Relaxed structures from a DFT study of these cases:
- the reaction C6H6N* + H2O → aniline + OH* at a full inhibitor layer of aniline (bound by aniline + OH* → C6H6N* + H2O; 4.5 per nm²) on amorphous Al2O3 with 7.2 OH per nm²
- H2O adsorbed on a full inhibitor layer of aniline (bound by aniline + OH* → C6H6N* + H2O; 4.5 per nm²) on amorphous Al2O3 with 7.2 OH per nm²

They can include metastable forms and reference structures, such as a clean host or a free molecule. Learned potentials proposed many of the starting structures, and made any amorphous part.

A slab (Al36C30H41N5O57), relaxed in r2SCAN+rVV10 with the first 52 atoms held:
169
Lattice="10.3634 0 0 -0.0736 10.699 0 0 0 32.5" pbc="T T F"
H 0.559 4.656 6
H 9.607 0.713 6.199
H 5.632 10.403 6.731
O 0.467 5.129 6.829
O 9.748 10.666 6.761
H 9.216 6.821 7.071
O 5.081 10.394 7.52
H 5.85 3.325 7.611
H 1.074 0.032 7.696
O 8.667 6.339 7.703
O 9.895 2.857 7.856
O 7.309 9.059 7.923
O 7.394 1.112 8.008
O 5.21 2.731 8.013
O 2.407 3.369 8.13
Al 9.449 4.684 8.081
Al 1.776 5.05 8.104
O 2.843 6.349 8.106
Al 8.641 10.293 8.097
O 1.708 0.529 8.281
Al 1.059 2.227 8.485
Al 5.694 1.061 8.626
O 7.882 4.029 8.639
O 9.609 8.793 8.656
Al 8.473 2.212 8.85
Al 5.698 9.097 8.78
Al 8.071 7.672 8.858
O 3.776 9.044 9.201
Al 3.864 3.176 9.336
O 0.419 4.942 9.326
O 9.387 0.712 9.424
Al 3.141 7.388 9.432
O 4.031 1.361 9.509
O 6.329 7.542 9.528
Al 2.936 10.63 9.5
O 5.972 10.427 9.972
Al 6.879 4.149 10.114
O 0.801 2.328 10.245
O 5.134 4.168 10.174
Al 10.305 8.272 10.16
O 1.593 7.613 10.329
O 9.011 7.104 10.36
O 7.605 2.534 10.503
O 2.728 4.054 10.619
Al 0.226 0.58 10.739
O 4.096 6.629 10.674
Al 0.954 4.024 10.781
O 1.936 10.629 10.955
O 7.274 5.504 11.122
Al 5.875 6.843 11.183
O 9.971 9.604 11.252
Al 4.009 4.947 11.604
Al 5.884 10.098 11.639
Al 8.888 5.943 11.734
O 10.058 4.552 11.949
Al 8.013 1.798 12.082
Al 1.99 7.28 12.078
O 9.73 1.3 12.209
O 6.381 8.444 12.23
O 4.388 10.535 12.499
O 6.878 0.532 12.588
O 2.5 5.662 12.562
O 5.242 5.964 12.617
O 0.279 7.431 12.65
O 4.477 3.569 12.748
Al 2.548 10.385 12.68
Al 10.095 9.126 12.904
O 2.751 8.535 13.064
O 7.625 3.099 13.169
O 2.315 1.413 13.326
O 8.632 5.94 13.55
O 0.883 10.229 13.534
Al 0.374 1.217 13.721
Al 6.009 3.38 13.695
Al 3.521 2.535 13.783
Al 9.679 4.357 13.824
Al 7.103 8.501 13.922
Al 5.409 0.216 14.018
O 8.849 8.592 13.997
O 0.236 2.886 14.348
Al 2.291 5.405 14.288
Al 5.191 6.157 14.32
O 5.099 1.909 14.446
Al 9.958 7.014 14.446
O 0.586 5.499 14.505
H 1.643 3.35 14.812
O 2.609 3.716 14.784
O 6.678 10.008 14.838
O 6.012 4.683 14.868
O 3.539 6.566 14.882
O 6.524 7.149 14.872
Al 2.882 8.323 14.939
O 3.988 9.918 14.915
O 9.426 0.859 14.987
O 1.045 7.999 15.144
O 8.689 4.146 15.362
Al 7.605 5.573 15.4
H 6.795 2.044 15.708
Al 8.098 0.042 15.801
Al 9.313 2.534 15.779
H 4.034 9.956 15.891
N 8.988 6.81 16.146
H 0.981 7.956 16.111
H 8.528 7.708 16.335
N 7.466 1.752 16.415
H 1.883 1.172 16.484
H 0.98 5.513 16.661
H 4.995 2.695 16.769
N 2.892 8.645 16.841
H 2.23 9.383 17.074
O 6.873 5.337 17.164
H 4.879 6.878 17.198
N 8.667 9.737 17.179
H 6.377 4.508 17.34
H 9.676 9.787 17.276
N 10.223 2.716 17.353
C 9.567 6.449 17.413
C 0.431 5.796 17.544
C 1.84 1.308 17.564
H 6.08 9.43 17.619
C 6.888 2.159 17.65
C 5.585 2.679 17.679
H 3.656 0.224 17.927
H 9.743 3.406 17.921
H 7.474 5.497 17.916
C 3.236 8.002 18.019
C 0.806 2.092 18.12
C 4.298 7.087 18.087
C 2.838 0.779 18.373
C 8.052 9.734 18.43
H 7.936 7.311 18.535
C 6.662 9.589 18.524
C 8.865 6.752 18.591
C 7.605 2.098 18.846
C 0.934 5.466 18.795
H 8.593 1.666 18.854
C 5.027 3.138 18.87
H 4.015 3.525 18.864
H 1.901 4.982 18.862
C 2.549 8.285 19.215
H 1.714 8.978 19.188
H 5.491 5.818 19.325
C 4.653 6.502 19.294
C 0.808 2.254 19.522
C 8.789 9.864 19.616
H 9.868 9.981 19.559
C 2.831 0.962 19.751
C 9.361 6.397 19.842
H 4.957 9.452 19.803
C 6.03 9.595 19.759
C 0.219 5.748 19.95
C 7.041 2.562 20.027
H 0.017 2.843 19.973
C 5.758 3.097 20.048
C 1.798 1.7 20.317
H 3.623 0.549 20.361
C 2.914 7.699 20.415
C 3.97 6.796 20.47
H 8.788 6.657 20.724
C 8.151 9.868 20.846
H 7.617 2.489 20.943
H 0.622 5.482 20.919
C 6.766 9.741 20.93
H 5.323 3.457 20.973
H 2.359 7.948 21.313
H 1.763 1.852 21.391
H 4.268 6.343 21.408
H 8.744 9.974 21.748
H 6.27 9.738 21.892

A slab (Al36C30H41N5O57), relaxed in r2SCAN+rVV10 with the first 52 atoms held:
169
Lattice="10.3634 0 0 -0.0736 10.699 0 0 0 32.5" pbc="T T F"
H 0.559 4.656 6
H 9.607 0.713 6.199
H 5.632 10.403 6.731
O 0.467 5.129 6.829
O 9.748 10.666 6.761
H 9.216 6.821 7.071
O 5.081 10.394 7.52
H 5.85 3.325 7.611
H 1.074 0.032 7.696
O 8.667 6.339 7.703
O 9.895 2.857 7.856
O 7.309 9.059 7.923
O 7.394 1.112 8.008
O 5.21 2.731 8.013
O 2.407 3.369 8.13
Al 9.449 4.684 8.081
Al 1.776 5.05 8.104
O 2.843 6.349 8.106
Al 8.641 10.293 8.097
O 1.708 0.529 8.281
Al 1.059 2.227 8.485
Al 5.694 1.061 8.626
O 7.882 4.029 8.639
O 9.609 8.793 8.656
Al 8.473 2.212 8.85
Al 5.698 9.097 8.78
Al 8.071 7.672 8.858
O 3.776 9.044 9.201
Al 3.864 3.176 9.336
O 0.419 4.942 9.326
O 9.387 0.712 9.424
Al 3.141 7.388 9.432
O 4.031 1.361 9.509
O 6.329 7.542 9.528
Al 2.936 10.63 9.5
O 5.972 10.427 9.972
Al 6.879 4.149 10.114
O 0.801 2.328 10.245
O 5.134 4.168 10.174
Al 10.305 8.272 10.16
O 1.593 7.613 10.329
O 9.011 7.104 10.36
O 7.605 2.534 10.503
O 2.728 4.054 10.619
Al 0.226 0.58 10.739
O 4.096 6.629 10.674
Al 0.954 4.024 10.781
O 1.936 10.629 10.955
O 7.274 5.504 11.122
Al 5.875 6.843 11.183
O 9.971 9.604 11.252
Al 4.009 4.947 11.604
Al 5.877 10.112 11.637
Al 8.891 5.938 11.7
O 10.044 4.545 11.924
Al 8.015 1.804 12.081
Al 2.012 7.234 12.108
O 9.728 1.292 12.217
O 6.383 8.466 12.217
O 4.396 10.561 12.511
O 6.885 0.534 12.589
O 5.267 5.943 12.596
O 4.546 3.541 12.705
O 2.538 5.652 12.681
O 0.289 7.42 12.652
Al 2.551 10.376 12.667
Al 10.114 9.112 12.896
O 2.761 8.546 13.053
O 7.628 3.111 13.16
O 2.325 1.39 13.297
O 8.612 5.944 13.497
O 0.888 10.217 13.541
Al 0.389 1.205 13.723
Al 3.555 2.51 13.704
Al 6.022 3.383 13.724
Al 9.705 4.334 13.774
Al 7.119 8.563 13.898
Al 5.444 0.246 14.022
O 8.866 8.585 13.991
O 0.252 2.885 14.315
Al 5.178 6.192 14.279
O 5.12 1.925 14.47
Al 2.276 5.414 14.535
O 0.537 5.487 14.467
Al 9.982 7.012 14.454
H 1.663 3.302 14.666
O 2.63 3.656 14.659
O 6.518 7.186 14.779
O 6.039 4.736 14.887
O 3.595 6.643 14.877
Al 2.919 8.349 14.921
O 4.04 9.914 14.925
O 6.722 10.058 14.852
O 9.493 0.888 15.048
Al 7.655 5.624 15.071
O 1.076 7.982 15.145
O 8.666 4.154 15.299
Al 8.148 0.07 15.831
Al 9.376 2.598 15.803
H 4.133 9.932 15.894
H 6.871 2.182 15.971
N 8.844 6.765 16.086
H 1.013 7.982 16.109
H 8.48 7.712 16.247
H 2.075 1.535 16.305
O 2.045 5.32 16.525
N 7.605 1.777 16.55
H 1.412 4.639 16.844
N 2.954 8.618 16.851
H 4.791 6.661 17.01
H 2.375 9.401 17.149
N 8.71 9.636 17.109
H 2.738 5.475 17.188
H 9.722 9.654 17.191
N 0.062 3.01 17.284
C 2.01 1.543 17.39
H 5.295 2.848 17.365
C 9.074 6.257 17.417
H 7.078 5.45 17.542
H 6.109 9.379 17.557
H 3.805 0.397 17.652
H 0.715 6.999 17.687
C 7.194 1.989 17.9
H 9.862 3.566 17.925
C 4.244 6.841 17.927
C 0.986 2.277 18.017
C 3.291 7.879 17.966
C 2.977 0.893 18.146
C 8.027 5.595 18.061
C 10.248 6.466 18.13
C 5.95 2.554 18.183
C 8.118 9.343 18.335
C 6.724 9.27 18.448
H 8.996 1.192 18.753
C 8.026 1.624 18.958
H 5.28 5.305 18.987
C 4.543 6.095 19.06
C 2.698 8.145 19.219
H 1.979 8.955 19.292
C 0.968 2.288 19.424
C 8.146 5.138 19.364
C 0.023 5.986 19.428
H 9.969 9.199 19.417
C 2.937 0.899 19.535
C 5.533 2.712 19.5
C 8.886 9.149 19.491
H 4.554 3.131 19.698
H 5.047 9.015 19.744
C 6.127 9.06 19.681
H 7.318 4.626 19.834
H 0.185 2.846 19.925
H 0.958 6.145 19.949
H 3.707 0.395 20.105
C 9.339 5.325 20.05
C 1.917 1.603 20.166
C 7.601 1.775 20.269
C 3.939 6.364 20.282
C 3.028 7.414 20.349
C 6.35 2.313 20.55
C 8.282 8.914 20.714
C 6.896 8.88 20.824
H 8.252 1.45 21.073
H 9.445 4.961 21.065
H 1.865 1.631 21.249
H 4.19 5.785 21.162
H 2.554 7.663 21.292
H 6.015 2.42 21.575
H 8.903 8.761 21.591
H 6.421 8.701 21.78

A slab (Al36C30H39N5O56), relaxed in r2SCAN+rVV10 with the first 52 atoms held:
166
Lattice="10.3634 0 0 -0.0736 10.699 0 0 0 32.5" pbc="T T F"
H 0.559 4.656 6
H 9.607 0.713 6.199
H 5.632 10.403 6.731
O 0.467 5.129 6.829
O 9.748 10.666 6.761
H 9.216 6.821 7.071
O 5.081 10.394 7.52
H 5.85 3.325 7.611
H 1.074 0.032 7.696
O 8.667 6.339 7.703
O 9.895 2.857 7.856
O 7.309 9.059 7.923
O 7.394 1.112 8.008
O 5.21 2.731 8.013
O 2.407 3.369 8.13
Al 9.449 4.684 8.081
Al 1.776 5.05 8.104
O 2.843 6.349 8.106
Al 8.641 10.293 8.097
O 1.708 0.529 8.281
Al 1.059 2.227 8.485
Al 5.694 1.061 8.626
O 7.882 4.029 8.639
O 9.609 8.793 8.656
Al 8.473 2.212 8.85
Al 5.698 9.097 8.78
Al 8.071 7.672 8.858
O 3.776 9.044 9.201
Al 3.864 3.176 9.336
O 0.419 4.942 9.326
O 9.387 0.712 9.424
Al 3.141 7.388 9.432
O 4.031 1.361 9.509
O 6.329 7.542 9.528
Al 2.936 10.63 9.5
O 5.972 10.427 9.972
Al 6.879 4.149 10.114
O 0.801 2.328 10.245
O 5.134 4.168 10.174
Al 10.305 8.272 10.16
O 1.593 7.613 10.329
O 9.011 7.104 10.36
O 7.605 2.534 10.503
O 2.728 4.054 10.619
Al 0.226 0.58 10.739
O 4.096 6.629 10.674
Al 0.954 4.024 10.781
O 1.936 10.629 10.955
O 7.274 5.504 11.122
Al 5.875 6.843 11.183
O 9.971 9.604 11.252
Al 4.009 4.947 11.604
Al 5.866 10.11 11.634
Al 8.896 5.929 11.715
O 10.067 4.542 11.957
Al 7.997 1.81 12.088
Al 1.995 7.282 12.077
O 9.714 1.296 12.229
O 6.37 8.458 12.211
O 4.372 10.559 12.485
O 6.853 0.553 12.571
O 2.493 5.66 12.562
O 5.247 5.958 12.615
O 0.285 7.422 12.658
Al 2.54 10.4 12.686
O 4.466 3.592 12.79
Al 10.096 9.12 12.902
O 2.747 8.542 13.06
O 7.583 3.115 13.158
O 2.306 1.419 13.339
O 8.635 5.922 13.522
O 0.874 10.229 13.534
Al 5.993 3.386 13.749
Al 0.339 1.193 13.764
Al 3.507 2.54 13.81
Al 9.722 4.329 13.832
Al 7.097 8.557 13.896
Al 5.392 0.252 14
O 8.843 8.574 13.977
Al 2.284 5.408 14.291
Al 5.173 6.181 14.312
O 0.223 2.858 14.385
O 5.088 1.93 14.486
O 0.583 5.504 14.523
Al 9.977 7.03 14.464
O 2.613 3.734 14.806
O 6.523 7.176 14.804
O 6.655 10.053 14.794
H 1.67 3.362 14.896
O 6.04 4.734 14.913
O 3.525 6.579 14.86
Al 2.882 8.341 14.937
O 3.963 9.947 14.888
O 9.413 0.818 15.078
Al 7.67 5.609 15.116
O 1.034 8.047 15.154
O 8.661 4.132 15.327
Al 9.308 2.54 15.84
Al 8.032 0.043 15.874
H 4.029 9.98 15.862
H 6.785 2.173 15.983
H 1.975 1.491 16.109
N 8.923 6.723 16.094
H 0.921 8.144 16.112
H 8.498 7.627 16.355
N 7.527 1.779 16.557
N 2.997 8.596 16.831
H 1.178 6.289 16.896
H 4.809 6.577 16.928
H 6.926 9.025 17.015
N 7.874 9.388 17.106
H 4.015 0.656 17.208
C 2.04 1.494 17.194
H 2.447 9.391 17.152
C 9.431 6.171 17.336
N 10.278 2.676 17.379
H 5.375 3.144 17.389
C 0.422 6.039 17.628
C 3.179 0.993 17.813
C 7.152 2.047 17.913
C 4.419 6.895 17.885
C 3.476 7.935 17.949
C 1 2.069 17.953
H 9.77 3.199 18.086
H 7.444 5.922 18.094
H -0.02 9.712 18.104
C 6.003 2.783 18.2
C 8.503 5.803 18.308
C 8.273 9.214 18.438
H 8.836 1.02 18.769
C 9.598 9.409 18.838
C 0.836 5.585 18.876
C 7.939 1.586 18.969
H 5.593 5.47 18.953
C 4.868 6.268 19.039
H 1.897 5.503 19.083
H 6.297 8.686 19.108
C 3.304 0.966 19.196
C 3.032 8.312 19.231
H 2.313 9.119 19.304
C 1.14 2.023 19.357
C 7.331 8.84 19.405
C 5.635 3.023 19.519
C 8.909 5.349 19.554
H 4.197 0.57 19.659
H 4.715 3.556 19.722
C 10.265 5.248 19.845
C 2.259 1.477 19.96
H 0.34 2.433 19.964
C 9.955 9.261 20.174
C 7.575 1.841 20.282
H 8.163 5.082 20.294
C 4.413 6.647 20.295
C 3.492 7.689 20.376
H 0.616 9.445 20.474
C 6.419 2.559 20.568
C 7.699 8.674 20.729
H 0.228 4.907 20.82
H 2.323 1.46 21.043
H 8.196 1.454 21.082
C 9.014 8.89 21.127
H 4.776 6.15 21.187
H 3.118 8.013 21.342
H 6.945 8.382 21.452
H 6.122 2.741 21.593
H 9.303 8.768 22.163

A slab (Al36C24H34N4O57), relaxed in r2SCAN+rVV10 with the first 52 atoms held:
155
Lattice="10.3634 0 0 -0.0736 10.699 0 0 0 32.5" pbc="T T F"
H 0.559 4.656 6
H 9.607 0.713 6.199
H 5.632 10.403 6.731
O 0.467 5.129 6.829
O 9.748 10.666 6.761
H 9.216 6.821 7.071
O 5.081 10.394 7.52
H 5.85 3.325 7.611
H 1.074 0.032 7.696
O 8.667 6.339 7.703
O 9.895 2.857 7.856
O 7.309 9.059 7.923
O 7.394 1.112 8.008
O 5.21 2.731 8.013
O 2.407 3.369 8.13
Al 9.449 4.684 8.081
Al 1.776 5.05 8.104
O 2.843 6.349 8.106
Al 8.641 10.293 8.097
O 1.708 0.529 8.281
Al 1.059 2.227 8.485
Al 5.694 1.061 8.626
O 7.882 4.029 8.639
O 9.609 8.793 8.656
Al 8.473 2.212 8.85
Al 5.698 9.097 8.78
Al 8.071 7.672 8.858
O 3.776 9.044 9.201
Al 3.864 3.176 9.336
O 0.419 4.942 9.326
O 9.387 0.712 9.424
Al 3.141 7.388 9.432
O 4.031 1.361 9.509
O 6.329 7.542 9.528
Al 2.936 10.63 9.5
O 5.972 10.427 9.972
Al 6.879 4.149 10.114
O 0.801 2.328 10.245
O 5.134 4.168 10.174
Al 10.305 8.272 10.16
O 1.593 7.613 10.329
O 9.011 7.104 10.36
O 7.605 2.534 10.503
O 2.728 4.054 10.619
Al 0.226 0.58 10.739
O 4.096 6.629 10.674
Al 0.954 4.024 10.781
O 1.936 10.629 10.955
O 7.274 5.504 11.122
Al 5.875 6.843 11.183
O 9.971 9.604 11.252
Al 4.009 4.947 11.604
Al 5.87 10.111 11.636
Al 8.897 5.933 11.715
O 10.072 4.549 11.961
Al 7.999 1.81 12.088
Al 1.988 7.28 12.081
O 9.722 1.318 12.207
O 6.368 8.455 12.208
O 4.377 10.553 12.494
O 6.865 0.544 12.578
O 2.491 5.661 12.568
O 5.241 5.958 12.617
O 0.274 7.419 12.657
Al 2.541 10.396 12.683
O 4.473 3.586 12.785
Al 10.098 9.121 12.905
O 2.735 8.54 13.068
O 7.58 3.116 13.153
O 2.312 1.426 13.324
O 8.633 5.92 13.525
O 0.873 10.244 13.522
Al 0.359 1.221 13.724
Al 3.512 2.542 13.808
Al 5.993 3.376 13.752
Al 9.73 4.342 13.834
Al 7.086 8.542 13.894
Al 5.39 0.237 14.017
O 8.835 8.584 13.98
Al 2.281 5.409 14.299
Al 5.156 6.175 14.316
O 0.257 2.883 14.379
O 5.089 1.921 14.491
O 0.581 5.52 14.542
Al 9.963 7.036 14.476
O 2.613 3.735 14.796
O 6.512 7.162 14.794
O 6.657 10.032 14.81
H 1.655 3.361 14.853
O 6.026 4.725 14.917
O 3.511 6.585 14.876
O 3.968 9.934 14.9
O 9.393 0.868 14.966
Al 2.862 8.345 14.954
Al 7.653 5.599 15.106
O 1.001 8.076 15.151
O 8.654 4.116 15.324
Al 8.101 0.003 15.791
Al 9.312 2.525 15.817
H 4.04 9.945 15.876
H 1.991 1.527 16.081
H 6.774 2.079 16.059
N 8.88 6.721 16.093
H 0.809 8.324 16.066
H 8.487 7.64 16.336
N 7.548 1.671 16.581
N 2.966 8.636 16.843
O 8.52 9.465 16.887
H 1.101 6.378 16.984
H 4.826 6.694 17.014
H 2.403 9.431 17.141
H 4.053 0.725 17.155
C 2.057 1.506 17.165
C 9.351 6.168 17.345
N 10.257 2.613 17.376
H 5.548 3.134 17.571
C 0.334 6.065 17.679
C 3.211 1.027 17.771
H 8.208 9.443 17.793
C 0.999 2.027 17.935
C 7.238 1.862 17.96
H 7.343 5.826 18.016
C 4.342 6.941 17.95
C 3.362 7.948 17.978
H 9.728 3.092 18.098
C 6.167 2.673 18.337
C 8.397 5.742 18.269
H 8.885 0.676 18.682
C 0.717 5.557 18.916
C 8.02 1.269 18.957
H 5.48 5.508 19.053
C 4.724 6.282 19.111
C 3.335 0.963 19.153
H 1.771 5.485 19.155
C 2.804 8.264 19.233
C 1.14 1.949 19.338
H 2.044 9.038 19.284
C 8.773 5.235 19.506
H 4.234 0.571 19.608
C 5.866 2.865 19.679
C 10.123 5.147 19.834
C 2.276 1.423 19.928
H 5.005 3.466 19.947
H 0.33 2.324 19.955
H 8.013 4.904 20.203
C 7.72 1.477 20.296
C 4.164 6.606 20.341
C 3.204 7.614 20.387
C 6.641 2.272 20.667
H 0.063 4.756 20.798
H 2.338 1.377 21.011
H 8.339 1.009 21.054
H 4.475 6.092 21.243
H 2.749 7.889 21.333
H 6.403 2.42 21.713
